Relaxed surfaces of GaGeSb (P-3m1)

Miller indices refer to the conventional cell with roughly a = 4.3 Å, c = 10.6 Å. A slab's termination, or an adsorbate's site, needn't be the most stable one. Unless it was free, the lattice is the bulk crystal's, which may come from another functional.

A (01-11) slab (6 Ga, 6 Ge and 6 Sb atoms), relaxed in RPBE:
18
Lattice="4.3441 0 0 -2.1721 11.3139 0 0 0 22.3077" pbc="T T F"
Sb -0.001 8.704 6.809
Ge 2.171 5.238 7.194
Ga 0 1.04 7.676
Sb 2.172 2.64 7.992
Ga 2.171 9.812 7.967
Ge -0.001 6.322 8.077
Ge 0 6.389 10.683
Sb 2.171 9.971 10.704
Ga 2.172 2.457 10.753
Ga 2.172 0.045 11.555
Sb 0.001 3.845 11.604
Ge 2.172 7.426 11.625
Ge 2.173 7.494 14.231
Ga 0.001 4.004 14.341
Sb 0 11.176 14.316
Ga 0 1.462 14.632
Ge 0.001 8.578 15.113
Sb 2.173 5.112 15.499

A (01-11) slab with H added as an adsorbate (12 Ga, 12 Ge, 1 H and 12 Sb atoms), relaxed in RPBE with the first 24 atoms held:
37
Lattice="8.6882 0 0 -2.1721 11.3139 0 0 0 22.3077" pbc="T T F"
Sb -0.001 8.704 5.559
Sb 4.343 8.704 5.559
Ge 2.171 5.238 5.944
Ge 6.516 5.238 5.944
Ga 0 1.04 6.426
Ga 4.344 1.04 6.426
Sb 2.172 2.64 6.742
Sb 6.516 2.64 6.742
Ga 2.171 9.812 6.717
Ga 6.515 9.812 6.717
Ge -0.001 6.322 6.827
Ge 4.344 6.322 6.827
Ge 0 6.389 9.433
Ge 4.344 6.389 9.433
Ga 2.172 2.457 9.503
Ga 6.516 2.457 9.503
Sb 2.171 9.971 9.454
Sb 6.515 9.971 9.454
Ga 2.172 0.045 10.305
Ga 6.516 0.045 10.305
Sb 0.001 3.845 10.354
Sb 4.345 3.845 10.354
Ge 2.172 7.426 10.375
Ge 6.516 7.426 10.375
Ge 2.238 7.478 12.948
Ge 6.448 7.477 12.947
Ga 0.001 3.976 13.091
Ga 4.341 3.98 13.107
Sb 4.344 11.136 13.057
Sb 0 11.198 13.055
Ga -0.029 1.437 13.404
Ga 4.372 1.438 13.405
Ge -0.001 8.544 13.646
Ge 4.343 8.576 14.027
Sb 2.162 5.109 14.239
Sb 6.524 5.108 14.237
H 0.001 8.551 15.216

A (01-11) slab with H added as an adsorbate (12 Ga, 12 Ge, 1 H and 12 Sb atoms), relaxed in RPBE with the first 24 atoms held:
37
Lattice="8.6882 0 0 -2.1721 11.3139 0 0 0 22.3077" pbc="T T F"
Sb -0.001 8.704 5.559
Sb 4.343 8.704 5.559
Ge 2.171 5.238 5.944
Ge 6.516 5.238 5.944
Ga 0 1.04 6.426
Ga 4.344 1.04 6.426
Sb 2.172 2.64 6.742
Sb 6.516 2.64 6.742
Ga 2.171 9.812 6.717
Ga 6.515 9.812 6.717
Ge -0.001 6.322 6.827
Ge 4.344 6.322 6.827
Ge 0 6.389 9.433
Ge 4.344 6.389 9.433
Ga 2.172 2.457 9.503
Ga 6.516 2.457 9.503
Sb 2.171 9.971 9.454
Sb 6.515 9.971 9.454
Ga 2.172 0.045 10.305
Ga 6.516 0.045 10.305
Sb 0.001 3.845 10.354
Sb 4.345 3.845 10.354
Ge 2.172 7.426 10.375
Ge 6.516 7.426 10.375
H 0.002 8.668 11.392
Ge 2.321 7.448 12.968
Ge 6.364 7.459 12.966
Ge -0.001 8.569 12.975
Ga -0.014 4.001 13.086
Ga 4.341 3.973 13.105
Sb 4.353 11.12 13.052
Sb -0.003 11.282 13.101
Ga 4.412 1.444 13.404
Ga -0.065 1.467 13.425
Ge 4.342 8.591 14.114
Sb 2.164 5.09 14.245
Sb 6.506 5.108 14.248

A (01-11) slab (12 Ga, 12 Ge and 12 Sb atoms), relaxed in RPBE with the first 24 atoms held:
36
Lattice="8.6882 0 0 -2.1721 11.3139 0 0 0 22.3077" pbc="T T F"
Sb -0.001 8.704 5.559
Sb 4.343 8.704 5.559
Ge 2.171 5.238 5.944
Ge 6.516 5.238 5.944
Ga 0 1.04 6.426
Ga 4.344 1.04 6.426
Sb 2.172 2.64 6.742
Sb 6.516 2.64 6.742
Ga 2.171 9.812 6.717
Ga 6.515 9.812 6.717
Ge -0.001 6.322 6.827
Ge 4.344 6.322 6.827
Ge 0 6.389 9.433
Ge 4.344 6.389 9.433
Ga 2.172 2.457 9.503
Ga 6.516 2.457 9.503
Sb 2.171 9.971 9.454
Sb 6.515 9.971 9.454
Ga 2.172 0.045 10.305
Ga 6.516 0.045 10.305
Sb 0.001 3.845 10.354
Sb 4.345 3.845 10.354
Ge 2.172 7.426 10.375
Ge 6.516 7.426 10.375
Ge 2.304 7.5 12.972
Ge 6.389 7.507 12.972
Ga 0.005 3.991 13.085
Ga 4.342 4.002 13.105
Sb 4.34 11.114 13.053
Sb 0 11.222 13.096
Ge 0.005 8.554 13.336
Ga -0.077 1.453 13.387
Ga 4.417 1.46 13.39
Sb 2.158 5.113 14.245
Sb 6.532 5.119 14.234
Ge 4.341 8.618 14.211

A (01-11) slab (10 Ga, 10 Ge and 10 Sb atoms), relaxed in r2SCAN+rVV10:
30
Lattice="4.2173 0 0 -2.1087 11.0018 0 0 0 28.968" pbc="T T F"
Sb 0 8.454 6.791
Ge 2.109 5.185 7.122
Ga 0 1.054 7.655
Sb 2.109 2.618 7.921
Ga 2.109 9.595 7.91
Ge 0 6.162 8.121
Ga 2.109 2.346 10.589
Ge 0 6.215 10.632
Sb 2.109 9.706 10.565
Ga 2.109 0.036 11.412
Sb 0 3.693 11.428
Ge 2.109 7.251 11.547
Ge 2.109 7.389 14.048
Sb 0 10.957 14.049
Ga 0 3.574 14.064
Ga 0 1.276 14.904
Sb 2.109 4.895 14.919
Ge 0 8.463 14.92
Ge 0 8.601 17.421
Sb 0 1.156 17.54
Ga 2.109 4.814 17.556
Ge 2.109 9.636 18.336
Ga 2.109 2.504 18.379
Sb 0 6.145 18.403
Ge 2.109 9.69 20.847
Sb 2.109 2.232 21.047
Ga 0 6.257 21.058
Ga 0 3.796 21.313
Ge 0 10.667 21.846
Sb 2.109 7.397 22.177

A (01-12) slab (10 Ga, 10 Ge and 10 Sb atoms), relaxed in r2SCAN+rVV10:
30
Lattice="4.2173 0 0 0 12.6909 0 0 0 28.6874" pbc="T T F"
Sb 0 7.822 6.731
Ge 2.109 4.826 7.807
Ga 2.109 8.767 7.894
Ge 0 5.944 8.717
Sb 2.109 2.655 9.445
Ga 0 1.133 9.553
Sb 2.109 10.13 10.127
Ga 0 11.614 10.558
Ge 0 6.808 11.064
Ge 2.109 8.016 11.737
Ga 2.109 3.09 12.102
Sb 0 4.609 12.549
Sb 0 12.3 13.112
Ga 2.109 1.127 13.56
Ge 2.109 8.869 14.072
Ge 0 10.129 14.616
Ga 0 5.18 15.128
Sb 2.109 6.698 15.575
Sb 2.109 1.698 16.138
Ga 0 3.217 16.585
Ge 0 10.981 16.95
Ge 2.109 12.19 17.623
Ga 2.109 7.384 18.129
Sb 0 8.867 18.561
Ga 2.109 5.173 19.134
Sb 0 3.651 19.243
Ge 2.109 0.362 19.97
Ga 0 10.23 20.794
Ge 0 1.481 20.88
Sb 2.109 11.175 21.957

A (01-14) slab (10 Ga, 10 Ge and 10 Sb atoms), relaxed in r2SCAN+rVV10:
30
Lattice="4.2173 0 0 0 17.9202 0 0 0 22.8643" pbc="T T F"
Sb 0 17.401 6.708
Sb 2.109 9.449 6.925
Ge 2.109 3.833 7.218
Ga 2.109 16.112 7.576
Ga 0 10.765 7.735
Ge 0 4.914 8.006
Ga 0 0.538 9.16
Sb 2.109 2.147 9.307
Ge 0 6.96 9.277
Ga 2.109 14.341 9.272
Ge 2.109 8.298 9.35
Sb 0 12.757 9.417
Sb 0 5.187 11.307
Ge 2.109 9.777 11.339
Ga 0 17.313 11.335
Ga 2.109 3.584 11.529
Ge 0 11.121 11.525
Sb 2.109 15.711 11.557
Sb 2.109 8.14 13.447
Ge 0 12.6 13.514
Sb 0 0.83 13.557
Ga 0 6.557 13.593
Ge 2.109 13.937 13.587
Ga 2.109 2.44 13.704
Ge 2.109 15.984 14.859
Ga 2.109 10.132 15.13
Ga 0 4.785 15.289
Ge 0 17.065 15.647
Sb 0 11.448 15.94
Sb 2.109 3.496 16.156

A (01-13) slab (10 Ga, 10 Ge and 10 Sb atoms), relaxed in r2SCAN+rVV10 with the first 10 atoms held:
30
Lattice="4.2173 0 0 -2.1087 15.0916 0 0 0 26.2423" pbc="T T F"
Ga 2.109 3.492 11.431
Sb 0 5.039 11.568
Ge 2.109 9.506 12.163
Ge 0 10.889 12.473
Sb 0 0.264 13.068
Ga 2.109 1.812 13.205
Ga 0 6.143 13.943
Sb 2.109 7.691 14.079
Ge 0 12.157 14.675
Ge 2.109 13.541 14.984
Ge 2.109 4.465 6.964
Sb 2.109 9.659 7.68
Ge 0 5.354 8.001
Ga 0 10.891 8.591
Sb 2.109 2.528 8.875
Ga 0 1.027 9.183
Ge 0 6.999 9.758
Ge 2.109 8.313 10.011
Sb 0 12.67 10.491
Ga 2.109 14.209 10.696
Sb 2.109 2.874 15.59
Ga 0 4.495 15.78
Ga 2.109 8.771 16.513
Sb 0 10.346 16.609
Ge 2.109 14.944 17.073
Ge 2.109 1.181 17.666
Ga 2.109 6.677 17.784
Sb 0 5.223 18.354
Ga 0 12.242 18.422
Sb 2.109 13.444 19.335
